Relaxed surfaces of Co14Au (P42/mnm)

Miller indices refer to the conventional cell with roughly a = 8.7 Å, c = 4.6 Å. A slab's termination, or an adsorbate's site, needn't be the most stable one. Unless it was free, the lattice is the bulk crystal's, which may come from another functional.

A (110) slab (4 Au and 56 Co atoms, net moment 106.1 μB), relaxed in r2SCAN with the first 22 atoms held:
60
Lattice="4.543 0 0 0 12.3262 0 0 0 25.2612" pbc="T T F"
Co 0 2.037 10.795
Co 0 10.289 10.795
Co 1.141 6.163 10.944
Co 3.402 6.163 10.944
Co 2.271 1.285 11.165
Co 2.271 3.685 11.236
Co 2.271 8.641 11.236
Co 2.271 11.041 11.165
Co 0 0 11.949
Co 0 4.055 11.988
Co 0 8.272 11.988
Au 2.271 0 13.273
Co 1.13 2.329 13.273
Co 3.413 2.329 13.273
Co 2.271 4.839 13.273
Au 0 6.163 13.273
Co 2.271 7.487 13.273
Co 1.13 9.998 13.273
Co 3.413 9.998 13.273
Co 0 0 14.597
Co 0 4.055 14.558
Co 0 8.272 14.558
Au 0 0 6.687
Au 2.271 6.163 6.81
Co 2.271 1.238 7.335
Co 2.271 11.088 7.335
Co 1.137 3.797 7.456
Co 3.406 3.797 7.456
Co 1.137 8.53 7.456
Co 3.406 8.53 7.456
Co 0 1.921 8.316
Co 0 10.405 8.316
Co 0 6.163 8.396
Co 2.271 4.983 9.133
Co 2.271 7.343 9.133
Co 2.271 2.511 9.197
Co 2.271 9.815 9.197
Co 1.144 0 9.355
Co 3.399 0 9.355
Co 0 4.118 9.643
Co 0 8.208 9.643
Co 2.271 1.297 15.362
Co 2.271 3.706 15.385
Co 2.271 8.62 15.385
Co 2.271 11.029 15.362
Co 1.148 6.163 15.632
Co 3.395 6.163 15.632
Co 0 2.015 15.747
Co 0 10.311 15.747
Co 0 4.034 16.935
Co 0 8.292 16.935
Co 1.141 0 17.097
Co 3.402 0 17.097
Co 2.271 2.422 17.39
Co 2.271 4.937 17.448
Co 2.271 7.389 17.448
Co 2.271 9.904 17.39
Co 0 6.163 17.739
Co 0 1.923 18.036
Co 0 10.404 18.036

A (100) slab (4 Au and 56 Co atoms, net moment 105.9 μB), relaxed in r2SCAN with the first 30 atoms held:
60
Lattice="4.543 0 0 0 8.7159 0 0 0 31.3399" pbc="T T F"
Au 2.271 4.358 11.468
Co 0 1.166 11.78
Co 2.271 1.958 12.05
Co 0 3.422 12.404
Co 2.271 8.404 12.634
Co 1.13 6.005 13.115
Co 3.413 6.005 13.115
Co 0 8.134 13.426
Co 2.271 3.776 13.868
Co 1.141 1.647 14.179
Co 3.402 1.647 14.179
Co 0 4.046 14.66
Co 2.271 7.78 14.89
Co 0 6.316 15.244
Co 2.271 5.524 15.514
Au 0 0 15.826
Co 2.271 3.192 16.138
Co 0 2.4 16.408
Co 2.271 0.936 16.762
Co 0 4.67 16.992
Co 1.141 7.069 17.472
Co 3.402 7.069 17.472
Co 2.271 4.94 17.784
Co 0 0.582 18.225
Co 1.13 2.711 18.537
Co 3.413 2.711 18.537
Co 2.271 0.312 19.018
Co 0 5.294 19.248
Co 2.271 6.758 19.601
Co 0 7.55 19.872
Au 0 8.466 6.888
Co 0 2.196 7.739
Co 2.271 3.192 7.836
Co 2.271 0.775 8.061
Co 0 4.499 8.347
Co 1.127 7.125 8.872
Co 3.416 7.125 8.872
Co 2.271 5.098 9.066
Co 0 0.513 9.372
Co 1.127 2.641 9.857
Co 3.416 2.641 9.857
Co 2.271 0.329 10.352
Co 0 5.298 10.49
Co 2.271 6.76 10.932
Co 0 7.542 11.192
Au 2.271 4.369 20.219
Co 0 1.144 20.481
Co 2.271 1.961 20.721
Co 0 3.4 21.125
Co 2.271 8.395 21.298
Co 1.125 6.062 21.811
Co 3.418 6.062 21.811
Co 0 8.194 22.373
Co 2.271 3.644 22.619
Co 1.133 1.554 22.748
Co 3.41 1.554 22.748
Co 0 4.161 23.269
Co 2.271 7.727 23.435
Co 0 6.427 23.901
Co 2.271 5.502 23.97

A (001) slab (6 Au and 84 Co atoms, net moment 159.4 μB), relaxed in r2SCAN with the first 34 atoms held:
90
Lattice="8.7159 0 0 0 8.7159 0 0 0 27.8601" pbc="T T F"
Co 1.647 1.647 11.664
Co 6.005 2.711 11.653
Co 2.711 6.005 11.653
Co 7.069 7.069 11.664
Co 5.524 0.312 12.794
Co 7.78 0.936 12.794
Co 3.776 1.958 12.794
Co 8.404 3.192 12.794
Co 1.958 3.776 12.794
Au 4.358 4.358 12.794
Co 6.758 4.94 12.794
Co 0.312 5.524 12.794
Co 4.94 6.758 12.794
Co 0.936 7.78 12.794
Co 3.192 8.404 12.794
Co 1.647 1.647 13.924
Co 6.005 2.711 13.936
Co 2.711 6.005 13.936
Co 7.069 7.069 13.924
Au 0 0 15.066
Co 6.316 0.582 15.066
Co 4.046 1.166 15.066
Co 8.134 2.4 15.066
Co 3.422 3.422 15.066
Co 1.166 4.046 15.066
Co 7.55 4.67 15.066
Co 5.294 5.294 15.066
Co 0.582 6.316 15.066
Co 4.67 7.55 15.066
Co 2.4 8.134 15.066
Co 1.647 1.647 16.207
Co 6.005 2.711 16.196
Co 2.711 6.005 16.196
Co 7.069 7.069 16.207
Co 6.247 2.469 7.241
Co 2.469 6.247 7.241
Au 4.358 4.358 7.396
Co 7.784 0.932 8.44
Co 3.835 2.041 8.355
Co 2.041 3.835 8.355
Co 6.675 4.881 8.355
Co 4.881 6.675 8.355
Co 0.932 7.784 8.44
Co 5.522 0.33 8.481
Co 8.386 3.194 8.481
Co 0.33 5.522 8.481
Co 3.194 8.386 8.481
Co 1.579 1.579 9.16
Co 7.137 7.137 9.16
Co 5.849 2.867 9.399
Co 2.867 5.849 9.399
Co 3.485 3.485 10.407
Co 5.231 5.231 10.407
Co 4.001 1.163 10.549
Co 1.163 4.001 10.549
Co 7.553 4.715 10.549
Co 4.715 7.553 10.549
Au 0 0 10.613
Co 6.325 0.612 10.583
Co 8.104 2.391 10.583
Co 0.612 6.325 10.583
Co 2.391 8.104 10.583
Au 4.358 4.358 17.248
Co 5.521 0.357 17.311
Co 3.746 1.967 17.277
Co 8.359 3.195 17.311
Co 1.967 3.746 17.277
Co 6.749 4.97 17.277
Co 0.357 5.521 17.311
Co 4.97 6.749 17.277
Co 3.195 8.359 17.311
Co 7.843 0.873 17.453
Co 0.873 7.843 17.453
Co 1.491 1.491 18.461
Co 7.225 7.225 18.461
Co 5.937 2.779 18.7
Co 2.779 5.937 18.7
Co 4.028 1.164 19.379
Co 3.426 3.426 19.42
Co 1.164 4.028 19.379
Co 7.552 4.688 19.379
Co 5.289 5.289 19.42
Co 4.688 7.552 19.379
Co 6.398 0.523 19.505
Co 8.193 2.317 19.505
Co 0.523 6.398 19.505
Co 2.317 8.193 19.505
Au 0 0 20.464
Co 1.889 1.889 20.619
Co 6.827 6.827 20.619

A (210) slab (6 Au and 84 Co atoms, net moment 158.8 μB), relaxed in r2SCAN with the first 34 atoms held:
90
Lattice="4.543 0 0 0 19.4894 0 0 0 26.7131" pbc="T T F"
Co 1.141 16.328 11.484
Co 3.402 16.328 11.484
Co 0 5.492 11.681
Au 2.271 9.745 11.744
Co 0 13.997 11.807
Co 1.141 3.162 12.004
Co 3.402 3.162 12.004
Co 2.271 5.604 12.511
Co 1.13 11.954 12.481
Co 3.413 11.954 12.481
Co 2.271 18.586 12.545
Co 0 0.8 12.647
Co 0 9.326 13
Co 0 17.998 13.141
Co 2.271 1.397 13.235
Co 2.271 7.859 13.338
Co 2.271 14.336 13.275
Co 0 7.029 13.451
Au 0 15.592 13.693
Co 0 4.665 13.936
Co 2.271 3.835 14.048
Co 2.271 16.847 14.112
Co 2.271 10.297 14.151
Co 0 13.185 14.245
Co 0 2.368 14.386
Co 0 10.893 14.739
Co 2.271 12.597 14.842
Co 2.271 6.089 14.875
Co 1.13 19.229 14.906
Co 3.413 19.229 14.906
Co 1.141 8.532 15.382
Co 3.402 8.532 15.382
Au 2.271 1.949 15.642
Co 0 17.186 15.579
Co 1.116 15.341 7.456
Co 3.427 15.341 7.456
Au 2.271 17.727 7.559
Co 0 13.211 7.75
Co 1.118 11.077 8.287
Co 3.425 11.077 8.287
Co 2.271 13.363 8.492
Co 1.135 0.23 8.931
Co 3.408 0.23 8.931
Co 2.271 7.096 8.878
Co 0 8.694 8.864
Co 0 17.175 9.026
Co 0 6.417 9.338
Co 2.271 9.311 9.292
Co 2.271 15.773 9.413
Au 0 3.961 9.497
Co 0 14.825 9.583
Co 2.271 2.733 9.751
Co 0 12.502 9.994
Co 2.271 18.031 10.125
Co 2.271 11.707 10.234
Co 2.271 5.229 10.251
Co 0 1.636 10.413
Co 0 10.214 10.563
Co 2.271 13.945 10.914
Co 0 18.656 10.9
Co 2.271 0.843 10.986
Co 1.129 7.559 11.07
Co 3.414 7.559 11.07
Co 0 6.344 15.84
Co 1.147 14.837 15.925
Co 3.396 14.837 15.925
Co 1.127 4.165 16.317
Co 3.416 4.165 16.317
Co 2.271 10.9 16.445
Co 2.271 17.213 16.45
Co 0 12.466 16.492
Co 0 1.531 16.835
Co 0 10.123 16.945
Co 2.271 6.483 17.139
Co 2.271 19.481 17.138
Co 2.271 13.155 17.266
Co 0 18.731 17.338
Co 2.271 8.894 17.488
Co 0 16.412 17.805
Au 0 7.803 18.008
Co 0 14.163 17.975
Co 2.271 15.433 18.041
Co 2.271 2.427 18.076
Co 0 5.321 18.063
Co 0 3.043 18.538
Co 2.271 4.642 18.529
Co 2.271 17.803 18.763
Co 1.122 0.654 19.087
Co 3.42 0.654 19.087
Co 0 18.006 19.523

A (101) slab (6 Au and 84 Co atoms, net moment 160.3 μB), relaxed in r2SCAN with the first 34 atoms held:
90
Lattice="8.7159 0 0 0 9.8288 0 0 0 26.0174" pbc="T T F"
Co 3.192 3.426 10.85
Co 1.166 8.341 10.85
Co 5.524 2.873 11.139
Co 7.55 7.788 11.139
Co 6.005 0.218 11.236
Co 7.069 5.132 11.236
Co 7.78 2.32 11.427
Co 5.294 7.234 11.427
Co 3.776 1.413 11.9
Co 0.582 6.327 11.9
Co 8.404 0.319 12.47
Co 4.67 5.233 12.47
Co 2.4 4.716 12.74
Co 1.958 9.63 12.74
Co 1.647 2.212 12.758
Co 2.711 7.126 12.758
Au 0 4.2 13.009
Au 4.358 9.114 13.009
Co 6.005 1.273 13.26
Co 6.316 3.683 13.278
Co 7.069 6.187 13.26
Co 6.758 8.598 13.278
Co 4.046 3.166 13.547
Co 0.312 8.08 13.547
Co 8.134 2.072 14.118
Co 4.94 6.986 14.118
Co 3.422 1.165 14.59
Co 0.936 6.08 14.59
Co 1.647 3.267 14.782
Co 2.711 8.181 14.782
Co 1.166 0.612 14.879
Co 3.192 5.526 14.879
Co 7.55 0.059 15.167
Co 5.524 4.973 15.167
Co 6.581 2.615 7.263
Co 6.493 7.529 7.263
Co 4.55 1.244 7.413
Co 8.524 6.159 7.413
Co 6.532 0.049 7.524
Co 6.542 4.963 7.524
Au 0.074 1.295 7.897
Au 4.284 6.209 7.897
Co 0.263 3.862 8.073
Co 4.095 8.776 8.073
Co 4.656 3.334 8.612
Co 8.418 8.248 8.612
Co 2.332 2.41 8.741
Co 2.026 7.324 8.741
Co 2.346 4.764 8.785
Co 2.012 9.678 8.785
Co 6.391 1.563 9.321
Co 6.682 6.477 9.321
Co 7.149 3.782 9.41
Co 5.925 8.697 9.41
Co 4.075 0.993 9.656
Co 0.283 5.907 9.656
Co 8.162 0.157 10.143
Co 4.912 5.071 10.143
Co 0.848 3.732 10.526
Co 3.509 8.646 10.526
Co 1.551 1.231 10.656
Co 2.806 6.146 10.656
Co 5.909 2.254 15.361
Co 7.164 7.168 15.361
Co 7.867 4.668 15.492
Co 5.206 9.582 15.492
Co 3.804 3.328 15.874
Co 0.554 8.243 15.874
Co 8.433 2.492 16.362
Co 4.641 7.406 16.362
Co 1.567 4.617 16.607
Co 2.791 9.531 16.607
Co 2.033 1.922 16.696
Co 2.324 6.836 16.696
Co 6.37 3.635 17.232
Co 6.704 8.55 17.232
Co 6.69 1.075 17.277
Co 6.384 5.989 17.277
Co 0.298 0.151 17.406
Co 4.06 5.066 17.406
Co 8.453 4.538 17.944
Co 4.621 9.452 17.944
Au 4.432 2.19 18.12
Au 8.642 7.104 18.12
Co 2.174 3.436 18.493
Co 2.184 8.35 18.493
Co 0.192 2.241 18.604
Co 4.166 7.155 18.604
Co 2.223 0.87 18.754
Co 2.135 5.784 18.754
